Relaxed structures from a DFT study of an O vacancy near the interface of amorphous ZrO2 on amorphous Al2O3

They can include metastable forms and reference structures, such as a clean host or a free molecule. Learned potentials proposed many of the starting structures, and made any amorphous part.

A periodic cell (Al52O157Zr40, charge +1, net moment 1 μB), relaxed in HSE06:
249
Lattice="11 0 0 0 11 0 0 0 23.5601" pbc="T T T"
Al 3.26 7.124 0.122
O 0.682 4.498 0.163
Zr 10.995 6.543 0.178
Zr 4.599 2.21 0.432
Zr 1.078 9.456 0.389
O 9.584 3.067 0.543
O 7.08 7.25 0.489
O 2.277 0.128 0.6
O 3.716 5.398 0.577
Zr 8.099 1.767 0.82
O 10.051 8.269 1.048
Zr 8.003 8.905 1.05
Zr 4.452 9.963 1.098
O 1.6 7.557 1.307
O 8.561 10.921 1.416
O 4.335 7.738 1.482
O 7.394 4.982 1.585
O 0.846 1.933 1.688
O 6.284 9.791 1.769
Zr 5.324 5.734 1.908
O 4.303 1.022 2.003
O 4.971 3.613 2.025
O 10.198 5.827 2.104
Zr 10.998 3.79 2.164
O 0.702 9.842 2.37
O 6.935 1.563 2.592
Zr 2.065 0.566 2.777
O 3.285 9.811 2.777
Zr 10.638 8.089 3.034
O 1.602 4.283 3.115
O 8.481 8.925 3.106
Zr 2.996 7.876 3.333
Zr 8.302 5.342 3.359
O 3.932 6.08 3.412
O 6.651 6.684 3.378
Zr 7.462 10.755 3.466
Zr 5.189 2.3 3.592
O 9.498 3.605 3.57
O 1.235 7.136 3.934
O 9.088 0.752 4.173
O 3.323 1.501 4.159
O 6.983 3.911 4.189
O 9.399 6.949 4.36
O 0.988 0.726 4.478
O 6.044 9.557 4.461
Zr 2.727 4.85 4.614
O 4.469 3.821 4.714
Zr 7.477 7.933 4.86
O 10.861 8.97 4.942
Zr 8.385 2.504 5.013
O 6.512 1.447 5.179
O 3.495 8.245 5.311
Zr 10.415 10.832 5.521
O 8.44 9.731 5.607
O 1.848 3.331 5.711
O 7.545 5.988 5.685
Zr 5.936 4.678 5.948
Zr 2.337 1.336 6.001
Zr 10.945 7.138 5.992
O 1.652 5.867 6.088
Zr 4.85 9.47 6.168
O 10.027 1.945 6.278
O 10.263 5.159 6.293
O 4.162 0.415 6.421
O 4.225 5.786 6.436
O 7.743 3.523 6.673
O 6.552 8.33 6.655
O 1.273 10.83 6.785
O 4.962 3.256 7.205
Zr 0.779 4.133 7.228
Zr 2.971 6.954 7.415
O 1.148 8.07 7.374
Zr 5.832 1.44 7.495
Zr 8.561 5.321 7.509
O 9.418 7.342 7.512
Zr 7.893 9.706 7.566
O 9.942 10.471 7.553
O 7.834 0.827 7.725
O 5.893 10.352 7.943
O 1.565 2.282 7.968
O 6.487 5.361 7.973
O 3.831 8.726 7.966
Zr 9.654 1.575 8.26
O 10.073 3.73 8.42
O 1.544 5.595 8.526
Zr 0.754 9.791 8.489
Zr 5.167 4.294 8.973
O 4.269 1.105 9.085
O 6.314 2.568 9.233
O 3.965 6.218 9.424
O 8.767 5.684 9.511
O 8.498 9.297 9.486
Zr 4.388 10.034 9.515
O 0.013 0.612 9.577
O 3.278 3.677 9.625
O 2.343 10.594 9.675
Zr 2.28 1.715 9.804
Zr 9.716 7.525 9.849
O 9.065 2.168 10.123
O 0.625 8.402 10.216
O 5.875 8.518 10.186
Zr 2.179 5.194 10.355
O 0.996 3.587 10.62
Zr 9.641 4.091 10.579
O 5.812 10.912 10.854
Zr 5.558 1.888 10.982
O 5.505 4.176 11.044
O 10.812 5.939 11.072
Zr 4.723 7.179 11.064
O 3.514 8.819 11.14
Zr 7.41 9.632 11.178
Zr 10.222 0.922 11.479
O 3.662 1.757 11.495
O 8.662 7.902 11.583
O 1.301 1.392 11.815
O 8.277 0.358 11.912
Zr 1.558 8.969 11.894
O 8.26 4.422 12.028
O 3.087 6.166 11.997
O 10.244 2.816 12.25
O 6.332 6.54 12.172
Al 6.574 4.767 12.252
O 10.964 10.116 12.343
Al 0.955 3.167 12.39
O 6.451 2.14 12.829
Al 10.823 6.197 12.84
Al 2.76 1.244 12.951
Al 7.711 7.341 13.069
O 1.075 7.45 13.135
O 7.085 9.074 13.123
O 0.818 4.78 13.229
Al 8.104 1.378 13.461
O 2.134 10.478 13.459
O 2.24 2.869 13.61
O 9.17 6.226 13.636
O 4.258 0.636 13.804
O 9.84 0.81 13.822
Al 2.752 6.579 13.781
O 6.651 4.619 14.014
O 3.545 8.208 14.046
Al 0.295 10.729 14.114
Al 8.424 4.568 14.175
Al 5.629 1.57 14.32
O 8.638 2.838 14.422
O 4.413 5.882 14.491
Al 3.635 10.028 14.473
O 7.023 0.487 14.632
Al 6.886 9.713 14.767
Al 1.536 4.076 14.879
O 6.836 7.295 14.851
O 0.831 1.197 15.139
Al 10.198 2.143 15.1
Al 4.95 7.554 15.095
Al 5.404 4.64 15.252
O 2.012 5.814 15.266
O 5.221 9.459 15.309
O 10.788 9.657 15.41
O 5.211 2.837 15.499
O 10.814 3.852 15.478
O 8.204 9.202 15.824
O 8.422 5.205 15.967
O 3.086 10.802 15.981
Al 8.178 7.345 16.095
O 2.373 3.177 16.21
Al 2.173 1.334 16.265
O 9.95 7.099 16.378
O 9.568 1.227 16.482
Al 10.212 5.198 16.622
Al 9.287 10.428 16.565
Al 0.033 8.469 16.698
O 4.351 7.335 16.753
O 5.811 4.88 17.022
Al 2.23 6.249 17.004
Al 5.467 2.453 17.289
Al 4.282 10.378 17.28
O 1.609 7.927 17.351
O 5.272 0.778 17.455
O 7.214 2.862 17.497
Al 7.604 4.662 17.491
O 0.68 5.518 17.543
Al 8.448 1.654 17.744
O 7.325 7.156 17.66
O 10.328 9.714 17.824
O 7.984 10.971 17.818
O 2.449 1.527 17.971
Al 2.513 3.379 17.998
Al 5.581 7.627 17.957
O 9.55 4.377 18.116
O 3.155 5.19 18.086
O 5.497 9.358 18.168
O 2.916 10.076 18.442
O 4.369 3.175 18.568
Al 4.866 4.984 18.626
Al 2.079 8.65 18.913
Al 6.854 10.225 18.904
O 1.125 3.549 19.142
Al 0.099 5.045 19.226
O 7.556 5.101 19.231
O 9.055 2.052 19.316
O 5.276 6.595 19.331
Al 10.643 10.384 19.44
Al 2.611 0.509 19.503
Al 7.955 6.939 19.452
O 9.688 6.822 19.672
O 7.611 8.824 19.689
O 0.793 0.646 19.778
Al 8.759 3.827 19.774
O 0.615 8.976 19.854
O 1.077 6.226 20.194
O 2.99 7.916 20.199
O 6.637 0.407 20.284
Al 0.931 2.333 20.415
O 5.277 4.439 20.448
O 2.69 2.016 20.489
Al 3.921 3.222 20.611
Al 10.952 7.533 20.618
O 9.387 10.785 20.577
Al 8.197 1.271 20.717
O 10.213 4.188 20.745
O 3.678 10.629 20.797
Al 2.641 6.306 21.042
O 7.769 3.033 21.05
Al 5.662 6.075 21.176
O 7.215 6.942 21.17
O 2.928 4.525 21.378
Al 7.197 8.681 21.401
Al 3.911 8.864 21.418
Al 5.217 0.26 21.464
O 5.005 2.221 21.625
O 5.612 9.352 21.684
Al 6.327 3.449 21.865
O 4.275 6.944 21.951
O 0.406 2.402 22.131
O 0.021 8.035 22.319
Al 9.472 10.627 22.329
O 8.413 1.014 22.495
Al 10.294 3.834 22.574
O 6.33 5.06 22.593
O 8.343 9.293 22.593
O 1.914 6.344 22.704
O 9.371 5.477 22.953
Al 2.451 4.535 23.145
O 3.086 8.91 23.091
O 0.015 10.934 23.076
O 5.042 0.315 23.246
Al 1.231 1.522 23.515
O 6.535 2.679 23.522
O 2.732 2.763 23.464
Al 7.698 5.7 23.509

A periodic cell (Al52O157Zr40), relaxed in HSE06:
249
Lattice="11 0 0 0 11 0 0 0 23.5601" pbc="T T T"
Al 3.274 7.133 0.089
O 0.698 4.508 0.161
Zr 0.012 6.553 0.173
Zr 4.613 2.232 0.429
Zr 1.094 9.465 0.4
O 9.598 3.077 0.529
O 7.12 7.262 0.488
O 2.281 0.149 0.589
O 3.723 5.407 0.556
Zr 8.112 1.788 0.814
O 10.089 8.278 1.063
Zr 8.04 8.909 1.058
Zr 4.468 9.975 1.052
O 1.651 7.556 1.264
O 4.364 7.751 1.435
O 8.565 10.94 1.417
O 7.402 4.989 1.602
O 0.854 1.952 1.687
O 6.3 9.799 1.744
Zr 5.313 5.757 1.911
O 4.335 1.052 1.994
O 4.978 3.647 2.01
O 10.215 5.853 2.114
Zr 10.999 3.818 2.183
O 0.737 9.81 2.389
O 6.947 1.612 2.585
O 3.3 9.848 2.69
Zr 2.066 0.581 2.77
O 1.573 4.318 3.148
Zr 10.63 8.048 3.072
O 8.482 8.937 3.114
Zr 2.965 7.908 3.245
Zr 8.262 5.332 3.402
O 3.912 6.112 3.384
O 6.637 6.689 3.386
Zr 7.409 10.775 3.417
Zr 5.173 2.368 3.599
O 9.47 3.594 3.57
O 1.243 7.086 3.904
O 3.289 1.569 4.121
O 9.037 0.7 4.22
O 6.942 3.924 4.221
O 9.377 6.944 4.392
O 0.977 0.722 4.478
O 6.08 9.585 4.471
O 4.416 3.891 4.706
Zr 2.678 4.972 4.656
Zr 7.456 7.948 4.876
Zr 8.339 2.49 5.02
O 10.892 8.95 4.968
O 6.47 1.458 5.148
O 3.478 8.393 5.118
Zr 10.394 10.817 5.531
O 1.842 3.388 5.699
O 7.507 5.986 5.724
O 8.496 9.616 5.683
Zr 2.331 1.389 5.972
Zr 5.826 4.744 6.003
Zr 10.888 7.142 6.077
O 1.588 5.924 6.166
Zr 4.779 9.444 6.151
O 4.146 0.411 6.31
O 10.006 1.92 6.276
O 10.203 5.171 6.315
O 4.147 5.857 6.474
O 7.729 3.473 6.694
O 6.5 8.326 6.656
O 1.297 10.847 6.781
O 4.887 3.243 7.199
Zr 0.745 4.126 7.244
Zr 5.751 1.409 7.45
Zr 8.496 5.242 7.535
O 1.085 8.09 7.451
Zr 7.82 9.7 7.583
O 9.932 10.456 7.582
O 7.785 0.805 7.667
Zr 2.84 6.9 7.7
O 9.394 7.301 7.661
O 1.542 2.295 7.929
O 5.828 10.356 7.934
O 6.43 5.277 7.993
O 3.769 8.737 7.959
Zr 9.574 1.596 8.257
O 10.009 3.716 8.42
Zr 0.761 9.874 8.455
O 1.549 5.444 8.555
O 4.002 0.989 8.91
Zr 5.082 4.217 9.03
O 6.164 2.421 9.232
O 10.997 0.696 9.536
O 4.075 6.073 9.465
O 8.419 9.27 9.488
Zr 4.329 10.026 9.528
O 8.637 5.586 9.565
O 3.216 3.632 9.743
Zr 2.275 1.791 9.781
O 2.207 10.403 9.828
Zr 9.497 7.439 9.905
O 0.134 8.66 10.049
O 8.975 2.17 10.128
O 5.823 8.518 10.155
Zr 2.125 5.355 10.519
O 0.815 3.72 10.63
Zr 9.633 4.05 10.61
O 5.821 10.943 10.729
Zr 5.619 1.89 11.109
O 5.598 4.064 11.069
O 10.687 6.073 11.084
Zr 4.582 7.241 11.073
Zr 7.319 9.627 11.185
O 3.639 9.008 11.37
Zr 10.208 0.869 11.471
O 3.714 1.63 11.466
O 8.489 7.859 11.589
Zr 1.558 8.971 11.567
O 1.308 1.45 11.742
O 8.241 0.344 11.925
O 8.28 4.457 12.137
O 3.226 6.013 12.16
O 6.228 6.551 12.201
O 10.198 2.741 12.27
Al 6.565 4.812 12.274
O 10.966 10.117 12.3
Al 0.903 3.185 12.357
Al 2.746 1.234 12.919
O 6.481 2.12 12.925
Al 10.799 6.286 12.857
O 1.141 7.478 13.011
Al 7.597 7.351 13.116
O 6.995 9.1 13.15
O 0.731 4.804 13.194
O 2.129 10.489 13.407
Al 8.122 1.348 13.506
O 2.217 2.897 13.553
O 9.139 6.316 13.679
O 4.255 0.659 13.831
O 9.832 0.757 13.846
Al 2.748 6.63 13.802
O 6.646 4.641 14.039
Al 8.432 4.563 14.135
O 3.559 8.216 14.144
Al 0.33 10.685 14.066
Al 5.636 1.546 14.402
O 8.651 2.829 14.449
Al 3.591 10.036 14.444
O 4.401 5.893 14.628
O 7.037 0.468 14.696
Al 1.53 4.088 14.84
Al 6.868 9.695 14.822
O 6.798 7.338 14.898
O 0.849 1.198 15.095
Al 10.222 2.127 15.086
O 1.965 5.835 15.246
Al 4.922 7.558 15.177
Al 5.418 4.646 15.289
O 5.197 9.507 15.422
O 10.817 9.647 15.399
O 5.227 2.85 15.538
O 10.825 3.848 15.469
O 8.23 9.19 15.829
O 8.43 5.217 15.967
O 3.058 10.794 15.963
Al 8.203 7.325 16.093
Al 2.182 1.335 16.234
O 2.376 3.189 16.176
O 9.975 7.091 16.39
O 9.614 1.228 16.493
Al 9.32 10.429 16.544
Al 10.228 5.19 16.61
Al 0.051 8.466 16.691
O 4.344 7.375 16.84
Al 2.233 6.243 16.992
O 5.844 4.893 17.052
Al 4.345 10.323 17.183
Al 5.486 2.443 17.31
O 1.619 7.917 17.345
O 5.27 0.771 17.402
O 7.233 2.858 17.523
Al 7.633 4.661 17.501
O 0.697 5.498 17.541
Al 8.486 1.659 17.745
O 7.354 7.164 17.676
O 10.35 9.713 17.816
O 8.015 10.977 17.815
O 2.452 1.541 17.942
Al 2.513 3.384 17.97
Al 5.616 7.641 17.999
O 9.562 4.369 18.108
O 3.173 5.181 18.064
O 5.547 9.369 18.194
O 2.971 10.07 18.4
O 4.383 3.175 18.578
Al 4.881 4.991 18.625
Al 2.123 8.656 18.884
Al 6.906 10.224 18.913
O 1.141 3.546 19.145
Al 0.119 5.048 19.225
O 7.591 5.11 19.243
O 9.092 2.057 19.32
O 5.295 6.592 19.353
Al 10.675 10.38 19.429
Al 2.656 0.504 19.452
Al 7.997 6.942 19.458
O 9.728 6.823 19.666
O 7.663 8.83 19.707
O 0.834 0.634 19.759
Al 8.784 3.832 19.775
O 0.657 8.977 19.839
O 1.112 6.229 20.173
O 3.023 7.92 20.18
O 6.672 0.415 20.278
Al 0.972 2.312 20.402
O 5.309 4.439 20.448
O 2.725 2.002 20.468
Al 3.948 3.219 20.584
Al 10.995 7.538 20.607
O 9.426 10.793 20.574
Al 8.228 1.279 20.716
O 10.226 4.218 20.747
O 3.717 10.63 20.765
O 7.794 3.037 21.049
Al 2.673 6.307 21.02
Al 5.691 6.079 21.176
O 7.242 6.948 21.17
Al 5.242 0.276 21.446
O 2.955 4.524 21.358
Al 7.225 8.682 21.413
Al 3.937 8.876 21.396
O 5.033 2.225 21.603
O 5.639 9.359 21.69
Al 6.346 3.459 21.852
O 4.297 6.949 21.942
O 0.426 2.408 22.113
O 0.033 8.041 22.311
Al 9.493 10.634 22.325
O 8.432 1.018 22.49
Al 10.314 3.846 22.568
O 6.357 5.068 22.593
O 8.372 9.3 22.598
O 1.926 6.344 22.672
O 9.388 5.487 22.962
Al 2.464 4.544 23.125
O 3.098 8.927 23.061
O 0.025 10.941 23.087
O 5.054 0.341 23.225
Al 1.241 1.54 23.514
O 6.549 2.691 23.511
O 2.743 2.774 23.452
Al 7.717 5.699 23.529

A periodic cell (Al52O157Zr40, charge -1, net moment 1 μB), relaxed in HSE06:
249
Lattice="11 0 0 0 11 0 0 0 23.5601" pbc="T T T"
O 0.708 4.499 0.132
Al 3.27 7.133 0.091
Zr 0.036 6.558 0.16
Zr 4.623 2.224 0.443
O 7.01 7.242 0.412
Zr 1.105 9.464 0.415
O 9.608 3.063 0.512
O 2.299 0.155 0.588
O 3.731 5.413 0.551
Zr 8.129 1.764 0.819
O 10.165 8.33 1.014
Zr 8.054 8.764 1.138
Zr 4.487 9.958 1.051
O 1.697 7.544 1.237
O 4.367 7.759 1.429
O 8.544 10.917 1.436
O 7.396 5.006 1.546
O 0.855 1.938 1.673
O 6.302 9.761 1.749
Zr 5.33 5.799 1.906
O 4.384 1.054 2.008
O 4.984 3.664 1.997
O 10.273 5.829 2.097
Zr 0.004 3.806 2.167
O 0.769 9.812 2.389
O 6.99 1.675 2.616
O 3.317 9.858 2.691
Zr 2.062 0.573 2.767
O 1.598 4.29 3.122
Zr 10.539 8.026 3.062
Zr 2.919 7.924 3.241
O 8.519 9.034 3.199
Zr 8.33 5.409 3.287
O 3.902 6.15 3.378
O 6.659 6.739 3.366
Zr 7.396 10.789 3.351
O 9.477 3.6 3.536
Zr 5.167 2.418 3.606
O 1.228 7.053 3.911
O 3.278 1.595 4.111
O 6.959 4.014 4.211
O 8.961 0.695 4.313
O 9.373 6.946 4.434
O 0.957 0.734 4.468
O 6.108 9.653 4.509
Zr 2.652 5.003 4.621
O 4.406 3.942 4.701
Zr 7.455 7.974 4.912
Zr 8.323 2.552 5.003
O 10.926 8.963 4.968
O 3.469 8.429 5.113
O 6.399 1.594 5.212
Zr 10.384 10.808 5.538
O 1.825 3.418 5.688
O 7.467 6.072 5.816
O 8.559 9.525 5.777
Zr 2.307 1.422 5.954
Zr 5.843 4.773 6.001
Zr 10.911 7.166 6.069
O 1.604 5.943 6.176
Zr 4.761 9.479 6.153
O 4.119 0.445 6.32
O 10.02 1.976 6.277
O 10.207 5.194 6.322
O 4.172 5.907 6.502
O 7.729 3.525 6.686
O 6.467 8.381 6.683
O 1.288 10.874 6.782
O 4.862 3.285 7.204
Zr 0.742 4.154 7.241
Zr 5.746 1.454 7.409
O 1.098 8.118 7.451
O 7.785 0.838 7.634
Zr 8.495 5.287 7.551
Zr 7.8 9.738 7.61
O 9.935 10.501 7.608
Zr 2.856 6.917 7.697
O 9.429 7.294 7.715
O 1.552 2.326 7.927
O 5.81 10.414 7.946
O 6.436 5.285 8.031
O 3.764 8.767 7.968
Zr 9.578 1.625 8.235
O 10.015 3.745 8.437
Zr 0.765 9.895 8.452
O 1.546 5.477 8.566
O 3.989 1.023 8.941
Zr 5.072 4.24 9.026
O 6.158 2.443 9.218
O 0.019 0.739 9.535
O 4.059 6.098 9.467
O 8.416 9.285 9.5
Zr 4.327 10.058 9.529
O 8.628 5.597 9.593
Zr 2.259 1.812 9.785
O 3.203 3.656 9.771
O 2.202 10.409 9.837
Zr 9.505 7.448 9.908
O 0.138 8.675 10.046
O 8.969 2.177 10.121
O 5.814 8.532 10.157
Zr 2.111 5.37 10.527
O 0.807 3.728 10.642
Zr 9.626 4.051 10.606
O 5.82 10.956 10.743
Zr 5.596 1.907 11.085
O 5.591 4.075 11.069
O 10.697 6.084 11.09
Zr 4.558 7.262 11.077
Zr 7.309 9.628 11.192
O 3.64 9.035 11.386
Zr 10.205 0.869 11.458
O 3.698 1.64 11.481
O 8.485 7.868 11.599
Zr 1.561 8.977 11.561
O 1.293 1.452 11.757
O 8.244 0.34 11.923
O 8.273 4.463 12.143
O 3.228 5.999 12.174
O 6.217 6.563 12.205
O 10.183 2.737 12.271
Al 6.558 4.826 12.267
O 10.954 10.116 12.298
Al 0.886 3.185 12.364
Al 2.732 1.234 12.925
O 6.468 2.109 12.909
Al 10.796 6.292 12.863
O 1.142 7.478 13.027
Al 7.591 7.355 13.116
O 0.711 4.8 13.204
O 6.985 9.101 13.16
O 2.119 10.483 13.405
Al 8.114 1.347 13.494
O 2.203 2.897 13.559
O 9.134 6.318 13.684
O 4.236 0.659 13.846
Al 2.742 6.626 13.805
O 9.82 0.751 13.852
O 6.64 4.644 14.031
Al 8.425 4.559 14.12
O 3.56 8.21 14.147
Al 0.316 10.678 14.059
Al 5.628 1.544 14.392
O 8.64 2.826 14.447
Al 3.578 10.029 14.441
O 4.395 5.893 14.642
O 7.031 0.47 14.691
Al 1.522 4.074 14.843
Al 6.864 9.701 14.827
O 6.794 7.329 14.903
O 0.839 1.185 15.095
Al 10.208 2.114 15.088
O 1.959 5.819 15.247
Al 4.923 7.555 15.182
Al 5.42 4.647 15.286
O 5.194 9.506 15.427
O 10.809 9.638 15.399
O 5.227 2.856 15.521
O 10.818 3.83 15.473
O 8.226 9.182 15.828
O 8.424 5.206 15.966
O 3.036 10.761 15.963
Al 8.201 7.312 16.092
Al 2.176 1.31 16.232
O 2.37 3.168 16.176
O 9.974 7.079 16.386
O 9.598 1.213 16.494
Al 9.319 10.414 16.546
Al 10.216 5.169 16.606
Al 0.049 8.454 16.687
O 4.364 7.387 16.848
O 5.85 4.881 17.05
Al 2.209 6.218 16.991
Al 4.357 10.298 17.165
O 5.251 0.767 17.337
Al 5.479 2.433 17.288
O 1.619 7.899 17.333
O 7.227 2.833 17.529
Al 7.636 4.634 17.501
O 0.68 5.478 17.539
O 7.368 7.16 17.684
Al 8.478 1.633 17.756
O 10.35 9.699 17.817
O 8.017 10.948 17.831
O 2.439 1.516 17.94
Al 2.512 3.358 17.968
Al 5.633 7.638 18.007
O 9.553 4.329 18.094
O 3.168 5.17 18.053
O 5.571 9.369 18.204
O 2.988 10.049 18.392
O 4.371 3.156 18.55
Al 4.876 4.976 18.613
Al 2.136 8.637 18.87
Al 6.939 10.18 18.952
O 1.136 3.527 19.139
Al 0.113 5.031 19.226
O 7.6 5.086 19.241
O 9.107 2.02 19.325
O 5.307 6.575 19.346
Al 2.665 0.48 19.447
Al 10.679 10.354 19.44
Al 8.009 6.912 19.466
O 9.747 6.779 19.639
O 7.68 8.787 19.749
O 0.841 0.606 19.763
Al 8.787 3.799 19.771
O 0.666 8.948 19.816
O 1.13 6.205 20.154
O 3.034 7.904 20.166
O 6.688 0.394 20.283
Al 0.978 2.289 20.396
O 5.307 4.412 20.408
O 2.731 1.986 20.454
Al 3.953 3.201 20.58
Al 0.007 7.509 20.584
O 9.433 10.746 20.597
Al 8.252 1.24 20.731
O 10.224 4.207 20.739
O 3.728 10.614 20.755
O 7.808 3.001 21.046
Al 2.687 6.293 21.012
Al 5.69 6.043 21.159
O 7.257 6.895 21.18
Al 5.253 0.253 21.448
O 2.968 4.508 21.351
Al 3.947 8.857 21.389
Al 7.231 8.628 21.468
O 5.04 2.201 21.585
O 5.648 9.338 21.674
Al 6.357 3.41 21.847
O 4.307 6.93 21.922
O 0.434 2.396 22.102
O 0.029 8.01 22.272
Al 9.483 10.572 22.362
O 8.439 0.977 22.499
Al 10.324 3.843 22.563
O 6.345 5.019 22.558
O 8.373 9.239 22.65
O 1.937 6.336 22.654
O 9.389 5.489 22.956
O 3.112 8.921 23.044
Al 2.479 4.539 23.122
O 0.031 10.926 23.084
O 5.06 0.328 23.222
O 2.756 2.769 23.447
Al 1.25 1.53 23.505
O 6.561 2.655 23.506
Al 7.695 5.702 23.469
